Relaxed point defects in AlCu2O4 (Fd-3m)

Each is one defect in a periodic cell, named by the atoms that it adds and removes. Nearby atoms may have rearranged, and its site needn't be the most stable one. Unless it was free, the lattice is the bulk crystal's, which may come from another functional.

One O vacancy (Al12Cu24O47, net moment 34 μB), relaxed in r2SCAN:
83
Lattice="8.1519 4.076 -4.076 -4.076 -8.1519 -4.076 -4.076 8.1519 -4.076" pbc="T T T"
Cu -0.046 2 -10.159
O -2.04 2.058 -10.13
Cu -2.094 4.039 -10.139
O -0.093 4 -10.089
Cu 1.995 -2.025 -8.177
O -6.013 -0.076 -8.245
O 1.969 4.159 -8.223
O 0.093 6.114 -8.153
Cu 2.047 6.141 -8.203
O 2.104 8.155 -8.207
O 0.021 -1.98 -8.068
Cu -4.036 0.01 -8.137
O 2.098 -0.039 -8.135
O -2.034 0.076 -8.06
O -4.077 2.038 -8.059
Cu -2.005 2.061 -8.071
O 0.033 2.055 -8.078
Cu 0.015 4.086 -8.112
O -1.98 4.031 -8.039
Al -7.65 0.242 -7.65
Al -3.013 -3.071 -7.077
Al 1.075 1.005 -7.089
Al -3.066 5.085 -7.088
Al 1.064 9.161 -7.142
O -6.177 -2.072 -6.177
O 4.15 -0.094 -6.164
O -4.147 0.083 -6.183
Cu 4.051 2.029 -6.167
Cu -1.987 8.115 -6.17
O 4.044 8.204 -6.155
Cu -6.123 -4.052 -6.123
O -4.059 -4.115 -6.053
O -0.001 -4.077 -6.087
O 2.009 -2.122 -6.088
Cu 0.019 -2.049 -6.058
Cu -2.037 0.049 -6.079
O 0.06 -0.047 -6.053
O -1.932 2.027 -6.108
Cu -4.127 2.065 -6.105
O 2.103 2.075 -6.075
Cu -6.105 4.019 -6.105
Cu 2.073 4.125 -6.113
O 4.021 4.121 -6.1
O 0.092 4.152 -6.11
O -1.978 6.134 -6.116
Cu 0.081 6.137 -6.081
O 0.113 8.107 -6.056
O -1.999 -2.001 -6.049
O -4.131 4.079 -6.048
O 2.043 6.103 -6.008
Al -5.154 -0.982 -5.154
Al -1.039 -5.144 -5.063
Al 3.088 -1.068 -5.115
Al -0.971 3.105 -5.094
Al 3.058 7.18 -5.047
O -4.183 -6.353 -4.183
O -4.188 1.959 -4.188
O 5.959 4.171 -4.156
Cu -4.059 -4.135 -4.059
O -0.036 -2.061 -4.066
O -4.104 -1.957 -4.104
Cu -2.091 -2.047 -4.101
O -2.024 0.046 -4.131
Cu 0.009 0.026 -4.112
O 2.065 -0.001 -4.077
Cu 2.094 2.027 -4.057
O 4.086 2.015 -4.112
O 0.084 2.096 -4.055
Cu -4.069 4.103 -4.069
O -2.079 4.128 -4.108
Cu 4.04 4.102 -4.066
Cu -2.007 6.076 -4.122
O -4.126 6.712 -4.126
O -2.088 -4.17 -4.002
O 2.099 4.029 -4.016
O 0.074 6.131 -4.043
Al -3.121 1.049 -3.121
O -2.176 -1.978 -2.176
O -0.08 0.095 -2.193
O 2.064 1.954 -2.067
O -2.1 2.13 -2.1
Cu -0.025 2.051 -2.081
Al -1.23 -0.883 -1.23
